Relaxed crystal structures

Ca2Ni12Si7 (P-6), relaxed in r2SCAN:
{"group": "P-6", "cell": {"a": 9.139, "c": 3.664}, "sites": [["Ca", "1a", 0, 0, 0], ["Ca", "1d", "1/3", "2/3", 0.5], ["Ni", "3j", 0.1125, 0.3865, 0], ["Ni", "3j", 0.3888, 0.2012, 0], ["Ni", "3k", 0.0384, 0.7557, 0.5], ["Ni", "3k", 0.5544, 0.1287, 0.5], ["Si", "1e", "2/3", "1/3", 0], ["Si", "3j", 0.0573, 0.6077, 0], ["Si", "3k", 0.2658, 0.0324, 0.5]]}

YNi5Si3 (Pnma), relaxed in r2SCAN:
{"group": "Pnma", "cell": {"a": 18.58, "b": 3.766, "c": 6.578}, "sites": [["Y", "4c", 0.1437, 0.25, 0.1231], ["Ni", "4c", 0.0155, 0.25, 0.3858], ["Ni", "4c", 0.1152, 0.25, 0.6446], ["Ni", "4c", 0.2932, 0.25, 0.9311], ["Ni", "4c", 0.3007, 0.25, 0.3143], ["Ni", "4c", 0.4945, 0.25, 0.6348], ["Si", "4c", 0.2372, 0.25, 0.6218], ["Si", "4c", 0.414, 0.25, 0.9217], ["Si", "4c", 0.4264, 0.25, 0.3432]]}

Dy3Ni4Si4 (Immm), relaxed in r2SCAN:
{"group": "Immm", "cell": {"a": 3.947, "b": 3.988, "c": 22.916}, "sites": [["Dy", "2a", 0, 0, 0], ["Dy", "4j", 0.5, 0, 0.351], ["Ni", "4i", 0, 0, 0.2492], ["Ni", "4j", 0.5, 0, 0.0985], ["Si", "4i", 0, 0, 0.448], ["Si", "4j", 0.5, 0, 0.1981]]}

Dy3Ni4Si4 (Immm), relaxed in r2SCAN:
{"group": "Immm", "cell": {"a": 13.236, "b": 6.534, "c": 4.012}, "sites": [["Dy", "2d", 0.5, 0, 0.5], ["Dy", "4e", 0.1294, 0, 0], ["Ni", "8n", 0.3217, 0.1964, 0], ["Si", "4f", 0.2176, 0.5, 0], ["Si", "4h", 0, 0.1875, 0.5]]}
